Relaxed surfaces of AgAl4Ge2Na2 (I4/mmm)

Miller indices refer to the conventional cell with roughly a = 4.1 Å, c = 21.4 Å. A slab's termination, or an adsorbate's site, needn't be the most stable one. Unless it was free, the lattice is the bulk crystal's, which may come from another functional.

A (001) slab (AgAl4Ge2Na2), relaxed in r2SCAN:
9
Lattice="4.1295 0 0 0 4.1295 0 0 0 23.3705" pbc="T T F"
Na 0 0 7.439
Ge 2.065 2.065 8.453
Al 2.065 0 10.075
Al 0 2.065 10.075
Ag 0 0 11.685
Al 2.065 0 13.295
Al 0 2.065 13.295
Ge 2.065 2.065 14.918
Na 0 0 15.931
